Relaxed structures from a DFT study of Sn(NMe2)4 adsorbed on chlorinated rutile TiO2(110), with 2.6 terminal Cl and 2.6 bridging Cl per nm²

They can include metastable forms and reference structures, such as a clean host or a free molecule. Learned potentials proposed many of the starting structures, and made any amorphous part.

A slab (C8Cl6H36N4O75SnTi36), relaxed in r2SCAN+rVV10 with the first 54 atoms held:
166
Lattice="10.9719 0 0 3.3121 10.4601 0 0 0 35" pbc="T T F"
H 0.694 0.504 5
H 3.074 2.247 5
H 5.455 3.991 5
H 7.835 5.734 5
H 10.216 7.477 5
H 12.597 9.221 5
H 6.2 1.511 5.433
O 2.484 1.582 5.391
O 4.865 3.325 5.391
H 8.581 3.255 5.433
H 10.962 4.998 5.433
O 7.245 5.068 5.391
H 2.371 6.741 5.433
O 9.626 6.812 5.391
H 4.751 8.485 5.433
O 12.007 8.555 5.391
H 7.132 10.228 5.433
O 3.415 10.299 5.391
O 6.676 0.872 6.001
O 9.057 2.615 6.001
O 11.438 4.358 6.001
O 2.846 6.102 6.001
O 5.227 7.845 6.001
O 7.608 9.588 6.001
Ti 0 0 7.27
Ti 5.486 0 7.27
O 9.032 0.152 7.27
O 4.321 1.591 7.27
Ti 2.381 1.743 7.27
Ti 7.867 1.743 7.27
O 11.413 1.895 7.27
O 6.701 3.335 7.27
Ti 4.761 3.487 7.27
Ti 10.247 3.487 7.27
O 2.821 3.639 7.27
O 9.082 5.078 7.27
Ti 1.656 5.23 7.27
Ti 7.142 5.23 7.27
O 5.202 5.382 7.27
O 11.463 6.821 7.27
Ti 4.037 6.973 7.27
Ti 9.523 6.973 7.27
O 7.583 7.125 7.27
O 2.871 8.565 7.27
Ti 6.417 8.717 7.27
Ti 11.903 8.717 7.27
O 9.963 8.869 7.27
O 5.252 10.308 7.27
O 6.676 0.872 8.538
O 9.057 2.615 8.538
O 11.438 4.358 8.538
O 2.846 6.102 8.538
O 5.227 7.845 8.538
O 7.608 9.588 8.538
O 0.031 0.009 9.279
O 2.416 1.74 9.313
O 4.771 3.46 9.306
O 7.162 5.225 9.288
O 9.536 6.98 9.301
O 11.895 8.709 9.282
Ti 5.954 4.376 10.421
Ti 13.109 9.551 10.382
O 8.628 0.711 10.54
Ti 1.234 0.914 10.487
O 10.992 2.428 10.52
O 2.428 4.195 10.538
O 9.481 4.49 10.514
O 4.824 5.946 10.52
Ti 8.393 6.133 10.546
O 11.891 6.254 10.529
O 3.303 8.014 10.492
Ti 7.607 9.583 10.546
Ti 6.707 0.856 10.607
O 4.756 1.018 10.582
Ti 3.599 2.618 10.608
Ti 9.062 2.631 10.56
O 7.129 2.759 10.552
Ti 11.462 4.354 10.627
Ti 2.853 6.088 10.593
O 7.174 7.687 10.556
Ti 10.683 7.783 10.589
O 9.563 9.44 10.572
O 5.682 9.743 10.553
Ti 5.226 7.845 10.693
O 7.169 5.207 11.806
O 9.541 6.953 11.833
O 11.942 8.71 11.803
O 3.309 10.432 11.798
O 2.387 1.745 11.858
O 4.78 3.493 11.859
O 11.369 4.307 12.432
O 2.926 6.185 12.432
O 7.577 9.553 12.518
O 6.74 0.906 12.592
O 9.069 2.624 12.588
O 5.182 7.846 12.575
Ti 10.966 0.013 13.579
Ti 7.163 5.259 13.594
Ti 11.893 8.696 13.606
Ti 7.941 1.769 13.716
O 4.353 1.575 13.82
Ti 2.396 1.687 13.805
O 11.411 1.88 13.795
Ti 4.825 3.473 13.757
O 5.25 5.389 13.804
Ti 3.802 6.829 13.826
Ti 6.463 8.677 13.849
O 9.969 8.901 13.825
O 9.062 0.157 13.928
O 6.746 3.361 13.92
Ti 10.51 3.687 13.873
O 9.106 5.098 13.903
O 7.547 7.085 13.873
O 2.841 8.585 13.937
O 5.2 10.292 13.877
Ti 8.689 10.361 13.884
O 2.904 3.556 13.989
O 11.441 6.965 13.996
Ti 9.639 6.963 14.099
O 7.565 9.57 15.01
O 11.569 4.353 15.184
O 2.902 6.003 15.205
Cl 6.654 0.8 15.675
Cl 9.15 2.66 15.668
Ti 2.329 4.387 15.67
Cl 5.201 7.847 15.691
Cl 2.159 1.816 16.214
Cl 4.744 3.772 16.267
Cl 9.429 7.04 16.338
H 12.077 6.524 17.311
H 10.836 4.509 17.541
H 4.976 6.114 17.741
H 4.206 0.683 17.751
N 1.964 4.641 17.773
H 2.822 6.598 17.767
H 11.613 2.985 17.995
C 12.842 6.116 17.978
H 6.185 2.141 18.067
C 11.619 4.061 18.156
H 6.43 5.636 18.613
C 5.442 6.113 18.723
C 3.961 0.845 18.808
H 2.879 0.763 18.919
H 12.547 6.34 19.007
H 5.612 7.157 19.015
C 5.885 2.248 19.116
H 11.406 4.268 19.207
N 4.449 2.114 19.32
Sn 3.43 3.871 19.254
H 4.427 0.036 19.387
H 6.24 3.214 19.48
H 6.393 1.464 19.692
N 4.599 5.461 19.706
N 2.304 3.769 20.936
H 2.251 1.678 20.99
H 11.609 2.43 20.965
H 6.216 4.965 21.017
C 5.221 5.438 21.02
H 11.587 5.063 21.201
H 2.214 5.844 21.211
C 1.67 2.534 21.338
H 5.354 6.467 21.379
C 1.671 4.941 21.498
H 4.592 4.906 21.736
H 1.624 2.476 22.434
H 1.685 4.88 22.595

A slab (C8Cl6H36N4O75SnTi36), relaxed in r2SCAN+rVV10 with the first 54 atoms held:
166
Lattice="10.9719 0 0 3.3121 10.4601 0 0 0 35" pbc="T T F"
H 0.694 0.504 5
H 3.074 2.247 5
H 5.455 3.991 5
H 7.835 5.734 5
H 10.216 7.477 5
H 12.597 9.221 5
H 6.2 1.511 5.433
O 2.484 1.582 5.391
O 4.865 3.325 5.391
H 8.581 3.255 5.433
H 10.962 4.998 5.433
O 7.245 5.068 5.391
H 2.371 6.741 5.433
O 9.626 6.812 5.391
H 4.751 8.485 5.433
O 12.007 8.555 5.391
H 7.132 10.228 5.433
O 3.415 10.299 5.391
O 6.676 0.872 6.001
O 9.057 2.615 6.001
O 11.438 4.358 6.001
O 2.846 6.102 6.001
O 5.227 7.845 6.001
O 7.608 9.588 6.001
Ti 0 0 7.27
Ti 5.486 0 7.27
O 9.032 0.152 7.27
O 4.321 1.591 7.27
Ti 2.381 1.743 7.27
Ti 7.867 1.743 7.27
O 11.413 1.895 7.27
O 6.701 3.335 7.27
Ti 4.761 3.487 7.27
Ti 10.247 3.487 7.27
O 2.821 3.639 7.27
O 9.082 5.078 7.27
Ti 1.656 5.23 7.27
Ti 7.142 5.23 7.27
O 5.202 5.382 7.27
O 11.463 6.821 7.27
Ti 4.037 6.973 7.27
Ti 9.523 6.973 7.27
O 7.583 7.125 7.27
O 2.871 8.565 7.27
Ti 6.417 8.717 7.27
Ti 11.903 8.717 7.27
O 9.963 8.869 7.27
O 5.252 10.308 7.27
O 6.676 0.872 8.538
O 9.057 2.615 8.538
O 11.438 4.358 8.538
O 2.846 6.102 8.538
O 5.227 7.845 8.538
O 7.608 9.588 8.538
O 0.032 0.004 9.272
O 2.417 1.747 9.308
O 4.761 3.456 9.304
O 7.162 5.218 9.284
O 9.547 6.971 9.295
O 11.904 8.701 9.28
Ti 5.908 4.31 10.448
Ti 13.106 9.573 10.364
O 8.629 0.711 10.529
Ti 1.292 0.926 10.489
O 10.999 2.454 10.541
Ti 9.072 2.621 10.539
O 7.138 2.753 10.546
O 2.417 4.204 10.549
O 9.504 4.49 10.544
O 4.799 5.947 10.53
Ti 2.857 6.096 10.545
Ti 8.358 6.117 10.48
O 11.894 6.248 10.536
O 7.18 7.687 10.534
O 3.297 7.993 10.529
O 9.566 9.438 10.547
Ti 7.609 9.591 10.515
O 5.686 9.732 10.54
Ti 6.696 0.852 10.555
O 4.764 1.01 10.574
Ti 11.462 4.348 10.586
Ti 5.234 7.833 10.641
Ti 10.674 7.788 10.612
Ti 3.6 2.621 10.736
O 4.8 3.501 11.847
O 7.165 5.215 11.781
O 9.533 6.96 11.827
O 11.934 8.722 11.806
O 14.275 10.446 11.774
O 2.382 1.722 11.855
O 11.46 4.369 12.506
O 2.853 6.102 12.503
O 5.227 7.84 12.542
O 7.606 9.569 12.5
O 6.718 0.878 12.578
O 9.064 2.592 12.571
Ti 7.156 5.228 13.549
Ti 3.329 10.453 13.538
Ti 11.886 8.737 13.62
Ti 7.887 1.76 13.687
O 11.41 1.867 13.826
O 9.077 5.077 13.845
O 5.257 5.395 13.806
Ti 3.932 6.908 13.799
O 7.573 7.086 13.826
Ti 6.475 8.74 13.806
O 9.99 8.869 13.826
O 5.217 10.276 13.82
O 9.063 0.142 13.887
O 4.339 1.604 13.877
O 6.746 3.345 13.86
O 2.85 3.601 13.881
Ti 10.401 3.583 13.851
O 11.47 6.866 13.88
O 2.877 8.59 13.855
Ti 8.684 10.405 13.862
Ti 2.373 1.73 14.032
Ti 4.78 3.516 14.024
Ti 1.692 5.242 13.969
Ti 9.534 6.961 14.007
O 11.47 4.374 15.039
O 2.87 6.108 15.025
O 7.588 9.565 14.989
Cl 6.674 0.779 15.651
Cl 9.113 2.644 15.655
Cl 5.259 7.816 15.675
H 11.998 8.585 15.864
Cl 2.243 1.58 16.256
Cl 4.887 3.683 16.251
Cl 9.458 7.001 16.251
H 13.664 8.766 16.442
H 12.508 10.129 16.607
C 12.631 9.047 16.68
H 7.804 9.231 17.342
H 11.913 6.533 17.394
H 4.98 0.384 17.874
H 2.564 6.9 17.995
N 12.251 8.557 17.958
C 12.472 7.131 18.127
C 7.956 9.869 18.224
H 7.478 2.988 18.306
H 9.815 2.213 18.403
N 8.107 1.03 18.685
H 6.177 1.871 18.718
H 6.979 10.008 18.704
H 10.146 0.516 18.773
H 8.238 7.292 18.816
C 7.209 2.137 18.945
C 9.487 1.356 19.003
H 12.171 6.817 19.128
Sn 10.886 9.564 19.091
N 8.881 9.292 19.185
C 8.427 7.988 19.644
H 7.254 2.482 19.991
H 9.626 1.624 20.063
H 7.486 8.107 20.197
H 9.158 7.534 20.316
H 13.436 8.571 20.35
N 11.453 8.914 20.94
C 12.858 8.771 21.253
H 13.274 9.67 21.734
H 9.612 9.407 21.814
H 13.011 7.933 21.948
C 10.653 9.249 22.097
H 11.011 10.159 22.604
H 10.688 8.436 22.835

A slab (C8Cl6H36N4O75SnTi36), relaxed in r2SCAN+rVV10 with the first 54 atoms held:
166
Lattice="10.9719 0 0 3.3121 10.4601 0 0 0 35" pbc="T T F"
H 0.694 0.504 5
H 3.074 2.247 5
H 5.455 3.991 5
H 7.835 5.734 5
H 10.216 7.477 5
H 12.597 9.221 5
H 6.2 1.511 5.433
O 2.484 1.582 5.391
O 4.865 3.325 5.391
H 8.581 3.255 5.433
H 10.962 4.998 5.433
O 7.245 5.068 5.391
H 2.371 6.741 5.433
O 9.626 6.812 5.391
H 4.751 8.485 5.433
O 12.007 8.555 5.391
H 7.132 10.228 5.433
O 3.415 10.299 5.391
O 6.676 0.872 6.001
O 9.057 2.615 6.001
O 11.438 4.358 6.001
O 2.846 6.102 6.001
O 5.227 7.845 6.001
O 7.608 9.588 6.001
Ti 0 0 7.27
Ti 5.486 0 7.27
O 9.032 0.152 7.27
O 4.321 1.591 7.27
Ti 2.381 1.743 7.27
Ti 7.867 1.743 7.27
O 11.413 1.895 7.27
O 6.701 3.335 7.27
Ti 4.761 3.487 7.27
Ti 10.247 3.487 7.27
O 2.821 3.639 7.27
O 9.082 5.078 7.27
Ti 1.656 5.23 7.27
Ti 7.142 5.23 7.27
O 5.202 5.382 7.27
O 11.463 6.821 7.27
Ti 4.037 6.973 7.27
Ti 9.523 6.973 7.27
O 7.583 7.125 7.27
O 2.871 8.565 7.27
Ti 6.417 8.717 7.27
Ti 11.903 8.717 7.27
O 9.963 8.869 7.27
O 5.252 10.308 7.27
O 6.676 0.872 8.538
O 9.057 2.615 8.538
O 11.438 4.358 8.538
O 2.846 6.102 8.538
O 5.227 7.845 8.538
O 7.608 9.588 8.538
O 0.036 0.007 9.277
O 2.412 1.743 9.316
O 4.759 3.455 9.305
O 7.162 5.218 9.287
O 9.542 6.968 9.292
O 11.909 8.704 9.281
Ti 5.91 4.311 10.444
Ti 13.116 9.581 10.363
O 8.629 0.71 10.53
Ti 1.29 0.926 10.506
O 10.999 2.454 10.546
Ti 9.069 2.623 10.534
O 7.137 2.752 10.547
O 2.417 4.203 10.549
O 9.503 4.489 10.545
O 4.799 5.946 10.53
Ti 2.856 6.097 10.539
Ti 8.356 6.118 10.494
O 11.894 6.248 10.532
O 7.179 7.686 10.535
O 3.297 7.993 10.528
O 9.566 9.437 10.543
Ti 7.609 9.594 10.513
O 5.686 9.732 10.545
Ti 6.698 0.849 10.556
O 4.763 1.01 10.574
Ti 11.463 4.345 10.584
Ti 5.234 7.833 10.632
Ti 10.666 7.778 10.589
Ti 3.602 2.622 10.731
O 4.799 3.5 11.846
O 7.166 5.215 11.783
O 9.538 6.962 11.818
O 11.93 8.721 11.798
O 14.271 10.439 11.793
O 2.384 1.722 11.865
O 11.461 4.369 12.505
O 2.85 6.103 12.499
O 5.222 7.841 12.542
O 7.613 9.57 12.501
O 6.716 0.875 12.581
O 9.064 2.587 12.572
Ti 7.164 5.228 13.552
Ti 11.891 8.728 13.58
Ti 3.328 10.449 13.572
Ti 7.893 1.753 13.687
O 11.406 1.861 13.838
Ti 10.403 3.58 13.849
O 9.084 5.083 13.845
O 5.263 5.396 13.799
Ti 3.937 6.9 13.789
O 7.586 7.086 13.835
Ti 6.476 8.746 13.793
O 9.993 8.863 13.838
O 5.218 10.272 13.827
O 9.046 0.131 13.891
O 4.346 1.603 13.877
O 6.746 3.345 13.853
O 2.854 3.6 13.873
O 11.479 6.871 13.894
O 2.854 8.577 13.885
Ti 8.692 10.4 13.875
Ti 2.383 1.738 14.014
Ti 4.791 3.513 14.016
Ti 1.691 5.241 13.968
Ti 9.536 6.965 14.047
O 11.475 4.366 15.037
O 2.882 6.094 15.02
O 7.585 9.562 14.989
Cl 9.089 2.672 15.643
Cl 6.671 0.772 15.671
Cl 5.275 7.795 15.658
H 14.206 10.426 16.081
Cl 2.264 1.599 16.249
Cl 4.893 3.692 16.245
Cl 9.488 6.99 16.279
H 2.846 8.769 16.609
H 12.564 10.04 16.627
C 13.624 9.82 16.822
H 7.483 10.197 17.328
H 3.377 6.201 17.431
H 7.151 8.512 17.74
H 10.842 1.799 17.877
H 5.944 6.034 18.005
C 7.425 9.48 18.158
N 13.954 10.156 18.174
H 9.241 1.242 18.388
C 3.284 6.648 18.43
H 2.433 7.333 18.42
C 10.319 1.074 18.514
H 8.432 9.386 18.586
N 4.494 7.332 18.824
H 3.517 1.52 18.875
C 5.641 6.47 18.969
H 3.054 5.832 19.131
Sn 4.553 9.321 19.172
N 6.495 9.898 19.191
H 6.492 7.017 19.379
H 10.577 1.277 19.555
H 5.414 5.634 19.645
C 3.479 0.774 19.682
H 4.461 0.773 20.174
H 2.735 1.092 20.416
H 12.923 9.791 20.63
N 4 9.786 21.087
C 13.589 9.58 21.467
H 13.393 8.551 21.809
H 5.949 9.56 21.832
C 4.914 9.452 22.16
H 13.322 10.251 22.295
H 4.777 8.422 22.527
H 4.754 10.123 23.014

A slab (C8Cl6H36N4O75SnTi36), relaxed in r2SCAN+rVV10 with the first 54 atoms held:
166
Lattice="10.9719 0 0 3.3121 10.4601 0 0 0 35" pbc="T T F"
H 0.694 0.504 5
H 3.074 2.247 5
H 5.455 3.991 5
H 7.835 5.734 5
H 10.216 7.477 5
H 12.597 9.221 5
H 6.2 1.511 5.433
O 2.484 1.582 5.391
O 4.865 3.325 5.391
H 8.581 3.255 5.433
H 10.962 4.998 5.433
O 7.245 5.068 5.391
H 2.371 6.741 5.433
O 9.626 6.812 5.391
H 4.751 8.485 5.433
O 12.007 8.555 5.391
H 7.132 10.228 5.433
O 3.415 10.299 5.391
O 6.676 0.872 6.001
O 9.057 2.615 6.001
O 11.438 4.358 6.001
O 2.846 6.102 6.001
O 5.227 7.845 6.001
O 7.608 9.588 6.001
Ti 0 0 7.27
Ti 5.486 0 7.27
O 9.032 0.152 7.27
O 4.321 1.591 7.27
Ti 2.381 1.743 7.27
Ti 7.867 1.743 7.27
O 11.413 1.895 7.27
O 6.701 3.335 7.27
Ti 4.761 3.487 7.27
Ti 10.247 3.487 7.27
O 2.821 3.639 7.27
O 9.082 5.078 7.27
Ti 1.656 5.23 7.27
Ti 7.142 5.23 7.27
O 5.202 5.382 7.27
O 11.463 6.821 7.27
Ti 4.037 6.973 7.27
Ti 9.523 6.973 7.27
O 7.583 7.125 7.27
O 2.871 8.565 7.27
Ti 6.417 8.717 7.27
Ti 11.903 8.717 7.27
O 9.963 8.869 7.27
O 5.252 10.308 7.27
O 6.676 0.872 8.538
O 9.057 2.615 8.538
O 11.438 4.358 8.538
O 2.846 6.102 8.538
O 5.227 7.845 8.538
O 7.608 9.588 8.538
O 0.032 0.01 9.279
O 2.416 1.74 9.314
O 4.771 3.46 9.306
O 7.162 5.225 9.288
O 9.535 6.981 9.3
O 11.895 8.709 9.281
Ti 5.954 4.376 10.419
Ti 13.109 9.552 10.38
O 8.628 0.711 10.54
Ti 1.232 0.916 10.49
O 10.991 2.428 10.52
O 2.429 4.195 10.538
O 9.48 4.491 10.512
O 4.825 5.946 10.52
Ti 8.393 6.134 10.547
O 11.891 6.255 10.528
O 3.304 8.014 10.491
Ti 7.606 9.585 10.547
Ti 6.706 0.856 10.606
O 4.756 1.017 10.581
Ti 3.594 2.618 10.607
Ti 9.062 2.631 10.562
O 7.128 2.759 10.551
Ti 11.46 4.357 10.625
Ti 2.853 6.089 10.593
O 7.174 7.687 10.556
Ti 10.682 7.784 10.588
O 9.563 9.44 10.572
O 5.682 9.743 10.554
Ti 5.226 7.846 10.693
O 7.168 5.208 11.807
O 9.541 6.953 11.831
O 11.942 8.71 11.801
O 3.311 10.429 11.797
O 2.387 1.746 11.859
O 4.781 3.489 11.86
O 11.368 4.309 12.429
O 2.927 6.185 12.431
O 7.576 9.553 12.52
O 6.737 0.907 12.591
O 9.066 2.627 12.585
O 5.183 7.846 12.576
Ti 10.965 0.011 13.578
Ti 7.162 5.26 13.594
Ti 11.894 8.694 13.603
Ti 7.941 1.768 13.715
O 4.35 1.574 13.829
Ti 2.39 1.688 13.812
O 11.408 1.881 13.783
Ti 4.828 3.469 13.75
O 5.247 5.387 13.808
Ti 3.803 6.827 13.825
O 9.969 8.901 13.826
O 9.063 0.158 13.921
O 6.746 3.362 13.922
Ti 10.507 3.688 13.869
O 9.104 5.1 13.902
O 7.548 7.085 13.877
O 2.841 8.585 13.936
Ti 6.464 8.677 13.852
O 5.2 10.293 13.881
Ti 8.691 10.36 13.885
O 2.906 3.557 13.99
O 11.441 6.964 13.988
Ti 9.639 6.963 14.101
O 7.569 9.568 15.011
O 11.566 4.357 15.177
O 2.892 6.006 15.199
Cl 6.665 0.805 15.668
Cl 9.157 2.661 15.663
Ti 2.326 4.387 15.661
Cl 5.199 7.844 15.692
Cl 2.111 1.824 16.215
Cl 4.737 3.781 16.28
Cl 9.445 7.039 16.341
H 4.344 1.36 17.376
H 12.201 6.581 17.392
H 10.873 4.596 17.517
N 2.004 4.642 17.773
H 5.071 6.156 17.782
H 2.965 6.551 17.771
H 11.576 3.058 18.05
C 1.999 6.116 18.015
C 11.626 4.14 18.161
H 6.501 5.276 18.316
C 4.612 1.098 18.392
H 4.445 0.02 18.511
H 5.688 1.284 18.527
C 5.652 5.886 18.66
H 12.731 6.324 19.062
H 6.06 6.81 19.089
Sn 3.412 3.815 19.232
H 11.419 4.41 19.199
N 3.792 1.806 19.366
N 4.83 5.226 19.657
H 6.462 4.172 20.572
C 4.195 1.409 20.714
H 1.407 2.109 20.709
C 5.625 4.844 20.818
H 3.951 0.348 20.854
H 5.277 1.521 20.884
N 2.283 4.007 20.906
H 11.242 3.385 21.181
C 1.304 3.021 21.301
H 6.054 5.747 21.271
H 2.908 5.966 21.297
H 3.667 1.982 21.475
H 12.126 5.72 21.461
H 5.001 4.359 21.572
C 2.143 5.256 21.616
H 1.423 2.75 22.361
H 2.254 5.103 22.7

A slab (Cl6H12O75Ti36), relaxed in r2SCAN+rVV10 with the first 54 atoms held:
129
Lattice="10.9719 0 0 3.3121 10.4601 0 0 0 28" pbc="T T F"
H 0.694 0.504 5
H 3.074 2.247 5
H 5.455 3.991 5
H 7.835 5.734 5
H 10.216 7.477 5
H 12.597 9.221 5
H 6.2 1.511 5.433
O 2.484 1.582 5.391
O 4.865 3.325 5.391
H 8.581 3.255 5.433
H 10.962 4.998 5.433
O 7.245 5.068 5.391
H 2.371 6.741 5.433
O 9.626 6.812 5.391
H 4.751 8.485 5.433
O 12.007 8.555 5.391
H 7.132 10.228 5.433
O 3.415 10.299 5.391
O 6.676 0.872 6.001
O 9.057 2.615 6.001
O 11.438 4.358 6.001
O 2.846 6.102 6.001
O 5.227 7.845 6.001
O 7.608 9.588 6.001
Ti 0 0 7.27
Ti 5.486 0 7.27
O 9.032 0.152 7.27
O 4.321 1.591 7.27
Ti 2.381 1.743 7.27
Ti 7.867 1.743 7.27
O 11.413 1.895 7.27
O 6.701 3.335 7.27
Ti 4.761 3.487 7.27
Ti 10.247 3.487 7.27
O 2.821 3.639 7.27
O 9.082 5.078 7.27
Ti 1.656 5.23 7.27
Ti 7.142 5.23 7.27
O 5.202 5.382 7.27
O 11.463 6.821 7.27
Ti 4.037 6.973 7.27
Ti 9.523 6.973 7.27
O 7.583 7.125 7.27
O 2.871 8.565 7.27
Ti 6.417 8.717 7.27
Ti 11.903 8.717 7.27
O 9.963 8.869 7.27
O 5.252 10.308 7.27
O 6.676 0.872 8.538
O 9.057 2.615 8.538
O 11.438 4.358 8.538
O 2.846 6.102 8.538
O 5.227 7.845 8.538
O 7.608 9.588 8.538
O 0.028 0.01 9.279
O 2.415 1.744 9.315
O 4.766 3.462 9.306
O 7.16 5.226 9.284
O 9.537 6.982 9.296
O 11.894 8.71 9.281
Ti 5.954 4.376 10.415
Ti 13.103 9.55 10.381
O 8.625 0.71 10.544
Ti 1.233 0.914 10.478
O 10.991 2.428 10.524
O 7.129 2.761 10.547
O 9.479 4.49 10.51
O 4.825 5.947 10.524
Ti 8.395 6.138 10.54
O 11.89 6.253 10.53
O 3.305 8.018 10.488
O 5.679 9.744 10.549
Ti 6.703 0.858 10.605
O 4.754 1.018 10.577
Ti 3.597 2.624 10.616
Ti 9.062 2.632 10.557
O 2.429 4.194 10.554
Ti 11.457 4.356 10.638
Ti 2.853 6.091 10.597
O 7.173 7.689 10.556
Ti 10.681 7.78 10.592
O 9.562 9.443 10.574
Ti 7.607 9.586 10.55
Ti 5.225 7.848 10.688
O 7.173 5.208 11.803
O 9.537 6.954 11.822
O 11.941 8.707 11.803
O 3.306 10.431 11.801
O 2.388 1.729 11.86
O 4.796 3.481 11.857
O 11.35 4.309 12.439
O 2.929 6.208 12.429
O 7.571 9.568 12.521
O 6.722 0.915 12.595
O 9.061 2.625 12.586
O 5.187 7.861 12.576
Ti 10.933 0.021 13.576
Ti 7.166 5.279 13.584
Ti 11.893 8.667 13.607
Ti 7.952 1.752 13.716
Ti 2.382 1.626 13.797
O 4.326 1.602 13.847
O 11.408 1.877 13.789
Ti 4.886 3.463 13.755
O 5.252 5.391 13.784
Ti 3.805 6.84 13.835
O 9.969 8.906 13.842
O 9.048 0.154 13.918
O 6.75 3.374 13.917
O 2.866 3.611 13.861
Ti 10.497 3.693 13.894
O 9.098 5.104 13.916
O 7.563 7.098 13.866
O 2.837 8.593 13.943
Ti 6.466 8.668 13.854
O 5.189 10.293 13.895
Ti 8.695 10.363 13.896
O 11.434 6.949 13.971
Ti 9.629 6.967 14.141
O 7.561 9.576 15.009
O 11.556 4.337 15.21
O 2.876 6.021 15.19
Ti 2.377 4.326 15.434
Cl 6.631 0.838 15.671
Cl 9.141 2.649 15.651
Cl 5.218 7.815 15.684
Cl 2.145 1.918 16.216
Cl 4.665 3.821 16.235
Cl 9.457 7.051 16.348
